Relaxed structures from a DFT study of interstitial C at the 30° Shockley partial in Si (Fd-3m)

They can include metastable forms and reference structures, such as a clean host or a free molecule. Learned potentials proposed many of the starting structures, and made any amorphous part.

The defect in the dipole's cell (CSi576), relaxed in r2SCAN:
577
Lattice="20.5541 -18.8822 0.9265 19.5229 18.8822 -0.7957 0 0 15.3992" pbc="T T T"
Si 11.983 6.648 -0.265
Si 11.99 9.028 -0.311
Si 27.567 9.825 -0.265
Si 25.385 6.671 -0.165
Si 25.362 9.02 -0.181
Si 14.231 9.808 -0.201
Si 14.254 12.176 -0.184
Si 16.552 3.533 -0.075
Si 23.234 3.527 -0.051
Si 16.5 5.889 -0.144
Si 23.176 5.88 -0.113
Si 18.725 6.668 -0.115
Si 18.706 9.024 -0.136
Si 20.929 9.806 -0.131
Si 20.937 12.163 -0.108
Si 23.157 12.949 -0.134
Si 16.495 12.954 -0.119
Si 16.553 15.316 -0.051
Si 23.191 15.305 -0.071
Si 21.025 2.74 -0.03
Si 18.797 16.106 -0.026
Si 12.379 -0.41 0.144
Si 18.919 -0.396 0.096
Si 25.745 -0.384 0.127
Si 14.551 0.39 0.076
Si 21.125 0.387 0.087
Si 28.014 0.432 0.139
Si 19.05 -2.748 0.19
Si 12.421 -2.777 0.267
Si 25.771 -2.744 0.281
Si 28.085 -6.666 0.417
Si 10.287 -6.033 0.431
Si 10.282 -3.725 0.434
Si 30.323 -5.845 0.515
Si 30.315 -3.454 0.459
Si 8.047 -6.726 0.553
Si 5.875 -2.773 0.667
Si 32.601 -2.77 0.791
Si 5.95 -0.392 0.843
Si 3.786 0.408 0.932
Si 32.994 -0.436 0.977
Si 39.544 -0.408 1.061
Si 37.351 0.401 1.099
Si 4.064 2.762 1.156
Si 6.332 3.527 1.241
Si 6.376 5.891 1.319
Si 33.195 3.687 1.372
Si 30.97 3.056 1.544
Si 33.169 6.011 1.451
Si 8.625 6.644 1.522
Si 28.704 6.717 1.612
Si 28.69 9.056 1.632
Si 10.872 9.838 1.587
Si 9.184 -0.624 1.715
Si 31.233 0.797 1.709
Si 10.95 2.693 1.683
Si 13.136 5.879 1.686
Si 26.508 5.897 1.749
Si 15.355 9.03 1.739
Si 13.174 3.516 1.768
Si 26.554 3.544 1.812
Si 19.844 5.88 1.819
Si 15.367 6.668 1.764
Si 22.061 6.662 1.81
Si 22.038 9.016 1.79
Si 17.587 9.81 1.785
Si 24.253 9.798 1.753
Si 24.253 12.147 1.773
Si 17.603 12.17 1.808
Si 19.833 12.953 1.825
Si 17.682 2.744 1.873
Si 24.357 2.74 1.875
Si 19.9 3.526 1.882
Si 19.883 15.31 1.892
Si 22.11 16.105 1.877
Si 15.598 -0.399 2.049
Si 22.282 -0.4 2
Si 11.245 0.367 2.04
Si 17.804 0.392 2.017
Si 24.492 0.386 1.984
Si 17.964 -16.112 2.074
Si 20.19 -15.32 2.065
Si 20.238 -12.964 2.142
Si 20.181 -3.531 2.123
Si 15.725 -2.752 2.133
Si 22.399 -2.753 2.135
Si 22.467 -12.184 2.163
Si 15.853 -12.12 2.186
Si 15.837 -9.78 2.22
Si 22.48 -9.826 2.197
Si 24.711 -9.054 2.249
Si 18.05 -9.009 2.188
Si 18.021 -6.661 2.18
Si 24.696 -6.697 2.234
Si 13.57 -5.903 2.24
Si 20.237 -5.883 2.175
Si 13.527 -3.55 2.193
Si 26.873 -3.57 2.239
Si 11.388 -9.061 2.341
Si 26.923 -5.922 2.319
Si 9.168 -2.883 2.325
Si 29.098 -2.787 2.334
Si 28.909 -0.459 2.293
Si 29.198 -9.857 2.41
Si 11.375 -6.724 2.367
Si 31.439 -6.662 2.48
Si 6.941 -5.956 2.497
Si 6.959 -3.618 2.542
Si 33.689 -5.908 2.657
Si 33.73 -3.544 2.731
Si 7.254 0.365 2.692
Si 35.99 -2.766 2.801
Si 2.716 -0.408 2.851
Si 0.526 0.399 2.897
Si 36.191 -0.396 2.989
C 30.455 0.11 3.112
Si 33.986 0.417 3.058
Si 7.478 2.704 3.149
Si 34.177 2.791 3.278
Si 32.028 6.71 3.407
Si 9.748 3.431 3.539
Si 29.807 3.645 3.529
Si 9.752 5.822 3.482
Si 29.796 5.971 3.528
Si 11.99 9.027 3.54
Si 11.988 6.647 3.584
Si 27.581 9.811 3.582
Si 14.32 2.736 3.735
Si 27.649 2.739 3.732
Si 16.495 5.883 3.706
Si 23.184 5.88 3.733
Si 18.722 6.665 3.735
Si 25.394 6.673 3.682
Si 18.705 9.023 3.712
Si 25.369 9.023 3.667
Si 14.228 9.814 3.651
Si 20.93 9.806 3.717
Si 14.245 12.184 3.671
Si 20.943 12.164 3.738
Si 23.166 12.949 3.713
Si 16.487 12.959 3.731
Si 21.029 2.74 3.817
Si 16.546 3.526 3.776
Si 23.238 3.525 3.795
Si 16.536 15.322 3.801
Si 23.213 15.307 3.773
Si 18.778 16.107 3.826
Si 18.957 -0.396 3.933
Si 21.163 0.387 3.922
Si 21.274 -16.116 3.983
Si 16.874 -15.313 4.022
Si 23.517 -15.324 4.014
Si 19.056 -2.75 4.038
Si 12.228 -0.428 4.049
Si 25.454 -0.426 3.989
Si 14.441 0.386 3.956
Si 27.598 0.385 4.006
Si 16.913 -12.954 4.097
Si 23.573 -12.966 4.092
Si 19.134 -12.174 4.076
Si 19.141 -9.816 4.111
Si 21.365 -9.039 4.119
Si 21.342 -6.683 4.11
Si 16.901 -5.891 4.106
Si 23.566 -5.911 4.144
Si 23.513 -3.555 4.086
Si 16.847 -3.538 4.058
Si 12.415 -2.774 4.123
Si 25.731 -2.771 4.133
Si 25.815 -12.194 4.162
Si 12.506 -9.839 4.235
Si 25.838 -9.829 4.188
Si 14.712 -9.029 4.157
Si 14.691 -6.679 4.153
Si 28.078 -9.052 4.309
Si 28.082 -6.676 4.27
Si 10.244 -5.913 4.288
Si 10.225 -3.553 4.296
Si 30.318 -3.474 4.312
Si 8.045 -6.725 4.403
Si 30.319 -5.856 4.377
Si 5.917 -2.793 4.508
Si 32.594 -2.728 4.638
Si 6.132 -0.431 4.63
Si 3.924 0.39 4.734
Si 39.458 -0.404 4.922
Si 30.753 0.536 4.855
Si 32.879 -0.39 4.989
Si 37.252 0.403 4.974
Si 4.083 2.753 4.994
Si 6.346 3.517 5.074
Si 33.11 3.608 5.241
Si 6.384 5.884 5.161
Si 33.134 5.946 5.311
Si 30.919 2.828 5.395
Si 8.63 6.641 5.368
Si 10.873 9.833 5.44
Si 10.925 2.68 5.548
Si 13.128 5.868 5.539
Si 28.704 6.703 5.49
Si 28.691 9.044 5.493
Si 13.161 3.5 5.622
Si 26.502 5.893 5.603
Si 15.362 6.66 5.614
Si 15.354 9.023 5.585
Si 22.038 9.014 5.638
Si 17.587 9.806 5.631
Si 24.253 9.795 5.601
Si 24.249 12.144 5.626
Si 17.687 2.744 5.719
Si 24.344 2.739 5.732
Si 19.903 3.526 5.73
Si 26.545 3.539 5.657
Si 19.846 5.88 5.666
Si 22.063 6.661 5.656
Si 17.606 12.167 5.65
Si 19.837 12.952 5.669
Si 19.89 15.31 5.73
Si 22.118 16.106 5.714
Si 17.829 0.392 5.839
Si 17.944 -16.114 5.934
Si 20.176 -15.321 5.92
Si 15.633 -0.4 5.854
Si 22.217 -0.408 5.896
Si 28.873 -0.392 5.884
Si 24.401 0.385 5.901
Si 20.231 -12.964 5.995
Si 15.82 -12.155 6.037
Si 22.461 -12.179 6.016
Si 22.48 -9.821 6.049
Si 18.034 -9.026 6.04
Si 18.009 -6.674 6.035
Si 20.225 -5.894 6.029
Si 13.533 -3.555 6.041
Si 20.168 -3.54 5.978
Si 15.73 -2.754 5.975
Si 22.382 -2.76 5.992
Si 11.095 0.349 5.99
Si 15.819 -9.807 6.073
Si 24.713 -9.046 6.101
Si 24.701 -6.686 6.084
Si 13.574 -5.907 6.082
Si 26.894 -3.541 6.093
Si 11.387 -9.069 6.165
Si 11.378 -6.732 6.166
Si 26.933 -5.902 6.165
Si 29.12 -2.726 6.173
Si 29.199 -9.86 6.26
Si 31.441 -6.669 6.333
Si 6.935 -5.959 6.35
Si 9.143 -2.873 6.302
Si 6.943 -3.623 6.419
Si 33.683 -5.896 6.514
Si 33.714 -3.525 6.577
Si 2.764 -0.405 6.636
Si 7.098 0.394 6.64
Si 35.98 -2.764 6.661
Si 0.566 0.398 6.69
Si 36.131 -0.398 6.896
Si 9.146 -0.621 6.956
Si 33.922 0.427 6.982
Si 7.451 2.723 7.018
Si 34.156 2.785 7.142
Si 9.747 5.827 7.335
Si 32.023 6.717 7.259
Si 9.735 3.44 7.394
Si 29.84 3.554 7.379
Si 29.822 5.91 7.388
Si 11.985 6.646 7.436
Si 11.993 9.024 7.389
Si 27.569 9.818 7.425
Si 25.385 6.667 7.533
Si 25.363 9.017 7.517
Si 14.231 9.809 7.497
Si 14.255 12.177 7.51
Si 14.334 2.735 7.582
Si 27.652 2.766 7.588
Si 16.555 3.53 7.625
Si 23.229 3.528 7.649
Si 16.502 5.886 7.554
Si 23.174 5.88 7.586
Si 18.727 6.666 7.583
Si 18.707 9.023 7.561
Si 20.931 9.804 7.566
Si 20.938 12.161 7.587
Si 23.158 12.947 7.563
Si 16.498 12.953 7.576
Si 16.555 15.312 7.638
Si 23.193 15.304 7.624
Si 21.02 2.739 7.671
Si 18.799 16.105 7.669
Si 21.286 -16.117 7.822
Si 12.383 -0.411 7.844
Si 18.904 -0.399 7.804
Si 25.584 -0.405 7.805
Si 14.556 0.389 7.777
Si 21.104 0.385 7.8
Si 27.774 0.418 7.771
Si 16.857 -15.314 7.88
Si 23.527 -15.326 7.852
Si 16.906 -12.957 7.949
Si 23.579 -12.967 7.934
Si 19.128 -12.174 7.927
Si 16.837 -3.538 7.911
Si 23.52 -3.543 7.935
Si 19.045 -2.752 7.892
Si 25.822 -12.198 8.006
Si 19.142 -9.817 7.961
Si 25.842 -9.83 8.036
Si 14.704 -9.033 8.008
Si 21.366 -9.035 7.97
Si 14.679 -6.683 8.006
Si 21.348 -6.679 7.96
Si 16.89 -5.891 7.959
Si 23.573 -5.9 7.993
Si 12.422 -2.778 7.966
Si 25.744 -2.757 7.982
Si 12.49 -9.819 8.086
Si 28.082 -6.669 8.118
Si 10.287 -6.035 8.129
Si 10.283 -3.726 8.132
Si 28.081 -9.048 8.157
Si 8.048 -6.731 8.247
Si 30.318 -5.846 8.22
Si 30.317 -3.456 8.165
Si 5.875 -2.772 8.361
Si 32.591 -2.717 8.51
Si 5.954 -0.392 8.531
Si 3.791 0.41 8.616
Si 39.549 -0.409 8.74
Si 37.358 0.398 8.776
Si 32.804 -0.369 8.931
Si 4.066 2.763 8.851
Si 6.334 3.528 8.938
Si 6.378 5.892 9.018
Si 33.112 3.613 9.109
Si 33.131 5.951 9.163
Si 8.627 6.644 9.222
Si 30.905 2.874 9.342
Si 28.696 6.727 9.307
Si 28.685 9.063 9.329
Si 10.875 9.836 9.286
Si 9.184 -0.623 9.412
Si 10.951 2.693 9.382
Si 13.138 5.876 9.386
Si 15.358 9.027 9.434
Si 13.176 3.514 9.468
Si 26.547 3.548 9.517
Si 19.845 5.881 9.52
Si 26.503 5.9 9.453
Si 15.369 6.665 9.462
Si 22.063 6.662 9.512
Si 22.038 9.015 9.49
Si 17.59 9.807 9.482
Si 24.254 9.797 9.451
Si 24.252 12.147 9.471
Si 17.608 12.166 9.502
Si 19.838 12.95 9.521
Si 17.684 2.744 9.576
Si 24.35 2.744 9.579
Si 19.903 3.526 9.586
Si 19.889 15.307 9.585
Si 22.115 16.105 9.572
Si 22.26 -0.402 9.72
Si 28.819 -0.38 9.736
Si 11.244 0.367 9.739
Si 17.805 0.392 9.728
Si 24.458 0.39 9.708
Si 17.966 -16.116 9.771
Si 20.191 -15.319 9.762
Si 20.24 -12.962 9.839
Si 20.175 -3.536 9.826
Si 15.724 -2.752 9.834
Si 22.391 -2.755 9.84
Si 15.599 -0.398 9.755
Si 15.82 -12.154 9.89
Si 22.469 -12.179 9.862
Si 15.82 -9.806 9.922
Si 22.485 -9.82 9.897
Si 18.036 -9.025 9.888
Si 24.717 -9.043 9.949
Si 18.013 -6.672 9.881
Si 24.705 -6.681 9.933
Si 13.569 -5.903 9.94
Si 20.23 -5.891 9.877
Si 13.526 -3.55 9.893
Si 26.897 -3.532 9.944
Si 11.385 -9.06 10.04
Si 26.937 -5.895 10.016
Si 9.167 -2.883 10.022
Si 29.122 -2.712 10.027
Si 30.891 0.615 9.971
Si 29.2 -9.856 10.109
Si 11.373 -6.723 10.066
Si 31.448 -6.663 10.174
Si 6.939 -5.954 10.189
Si 6.958 -3.616 10.237
Si 33.698 -5.908 10.353
Si 33.745 -3.542 10.414
Si 7.25 0.364 10.389
Si 36.013 -2.775 10.497
Si 2.736 -0.409 10.534
Si 0.554 0.4 10.571
Si 36.298 -0.418 10.694
Si 34.134 0.391 10.756
Si 7.477 2.704 10.848
Si 34.208 2.77 10.974
Si 32.029 6.726 11.108
Si 9.748 3.43 11.238
Si 29.796 3.724 11.231
Si 9.753 5.821 11.181
Si 29.79 6.034 11.236
Si 11.993 9.025 11.237
Si 11.988 6.645 11.283
Si 14.232 9.807 11.347
Si 27.574 9.828 11.275
Si 14.32 2.737 11.435
Si 27.661 2.772 11.442
Si 16.496 5.884 11.406
Si 23.185 5.881 11.438
Si 18.722 6.666 11.435
Si 25.394 6.675 11.386
Si 18.706 9.024 11.412
Si 25.367 9.026 11.369
Si 20.93 9.807 11.417
Si 14.256 12.174 11.361
Si 20.943 12.164 11.438
Si 16.498 12.948 11.429
Si 23.166 12.95 11.412
Si 21.035 2.742 11.523
Si 16.546 3.527 11.477
Si 23.245 3.526 11.505
Si 16.554 15.307 11.493
Si 23.213 15.308 11.472
Si 18.795 16.103 11.522
Si 18.965 -0.393 11.647
Si 21.174 0.39 11.647
Si 27.715 0.408 11.642
Si 21.286 -16.114 11.675
Si 16.891 -15.309 11.72
Si 23.524 -15.32 11.71
Si 19.057 -2.747 11.741
Si 12.225 -0.427 11.749
Si 25.54 -0.396 11.672
Si 14.437 0.387 11.658
Si 16.921 -12.953 11.794
Si 23.579 -12.961 11.789
Si 19.14 -12.168 11.774
Si 19.147 -9.812 11.809
Si 21.37 -9.031 11.818
Si 21.351 -6.674 11.809
Si 16.903 -5.888 11.806
Si 23.577 -5.897 11.843
Si 16.849 -3.536 11.758
Si 23.527 -3.54 11.786
Si 12.414 -2.772 11.822
Si 25.748 -2.746 11.834
Si 25.821 -12.188 11.86
Si 12.509 -9.826 11.934
Si 25.844 -9.82 11.887
Si 14.714 -9.022 11.856
Si 14.692 -6.674 11.852
Si 28.085 -9.042 12.007
Si 28.093 -6.661 11.965
Si 10.241 -5.908 11.986
Si 10.222 -3.549 11.995
Si 30.344 -3.45 12.006
Si 8.04 -6.713 12.099
Si 30.331 -5.841 12.062
Si 5.917 -2.794 12.207
Si 32.637 -2.736 12.337
Si 6.13 -0.431 12.33
Si 3.922 0.39 12.435
Si 30.957 0.614 12.441
Si 39.541 -0.412 12.61
Si 37.37 0.401 12.645
Si 33.022 -0.401 12.65
Si 4.084 2.754 12.693
Si 6.347 3.517 12.773
Si 33.15 3.63 12.92
Si 6.385 5.885 12.859
Si 30.953 2.881 13.05
Si 33.148 5.966 13.005
Si 8.631 6.642 13.067
Si 10.875 9.837 13.135
Si 10.923 2.68 13.247
Si 13.127 5.868 13.24
Si 28.688 6.757 13.183
Si 28.682 9.085 13.191
Si 13.159 3.501 13.322
Si 26.506 5.899 13.309
Si 15.361 6.66 13.314
Si 15.355 9.023 13.286
Si 22.037 9.016 13.339
Si 17.588 9.806 13.334
Si 24.252 9.798 13.303
Si 24.248 12.147 13.327
Si 17.687 2.746 13.42
Si 24.365 2.741 13.441
Si 19.903 3.528 13.431
Si 26.564 3.543 13.376
Si 19.846 5.882 13.367
Si 22.063 6.663 13.358
Si 17.608 12.166 13.355
Si 19.839 12.951 13.371
Si 19.892 15.309 13.434
Si 22.121 16.107 13.417
Si 29.027 -0.335 13.498
Si 17.827 0.394 13.542
Si 17.977 -16.111 13.622
Si 20.198 -15.313 13.615
Si 15.631 -0.398 13.555
Si 22.289 -0.396 13.603
Si 24.505 0.39 13.616
Si 20.244 -12.955 13.69
Si 22.472 -12.17 13.714
Si 15.834 -12.143 13.733
Si 22.49 -9.811 13.746
Si 18.043 -9.018 13.739
Si 18.016 -6.666 13.734
Si 20.234 -5.885 13.728
Si 13.533 -3.55 13.74
Si 20.179 -3.531 13.677
Si 15.73 -2.751 13.674
Si 22.397 -2.751 13.692
Si 11.09 0.349 13.69
Si 15.827 -9.796 13.77
Si 24.723 -9.032 13.8
Si 24.717 -6.669 13.782
Si 13.575 -5.901 13.781
Si 26.924 -3.51 13.788
Si 11.387 -9.054 13.861
Si 11.378 -6.72 13.865
Si 26.952 -5.879 13.861
Si 29.16 -2.684 13.859
Si 29.201 -9.857 13.957
Si 31.445 -6.663 14.025
Si 9.142 -2.872 14.003
Si 6.934 -5.957 14.052
Si 6.941 -3.621 14.121
Si 33.696 -5.913 14.205
Si 33.742 -3.549 14.27
Si 2.774 -0.405 14.349
Si 7.09 0.393 14.345
Si 36.007 -2.774 14.351
Si 0.579 0.398 14.407
Si 36.278 -0.415 14.545
Si 34.125 0.437 14.563
Si 9.141 -0.621 14.66
Si 7.448 2.722 14.718
Si 34.204 2.8 14.811
Si 32.039 6.746 14.948
Si 29.845 3.637 15.008
Si 9.745 5.828 15.035
Si 9.732 3.44 15.094
Si 29.826 5.974 15.057
Si 14.332 2.737 15.281
Si 27.698 2.765 15.301
Si 21.29 -16.116 15.525
Si 16.894 -15.3 15.566
Si 23.531 -15.326 15.553
Si 23.581 -12.966 15.634
Si 16.925 -12.943 15.643
Si 19.144 -12.163 15.624
Si 16.842 -3.532 15.609
Si 23.54 -3.527 15.63
Si 25.824 -12.197 15.705
Si 19.152 -9.806 15.658
Si 25.843 -9.828 15.734
Si 14.713 -9.018 15.705
Si 21.375 -9.026 15.668
Si 14.685 -6.672 15.703
Si 21.36 -6.668 15.657
Si 16.896 -5.884 15.657
Si 23.587 -5.888 15.691
Si 12.498 -9.796 15.781
Si 28.083 -9.046 15.855
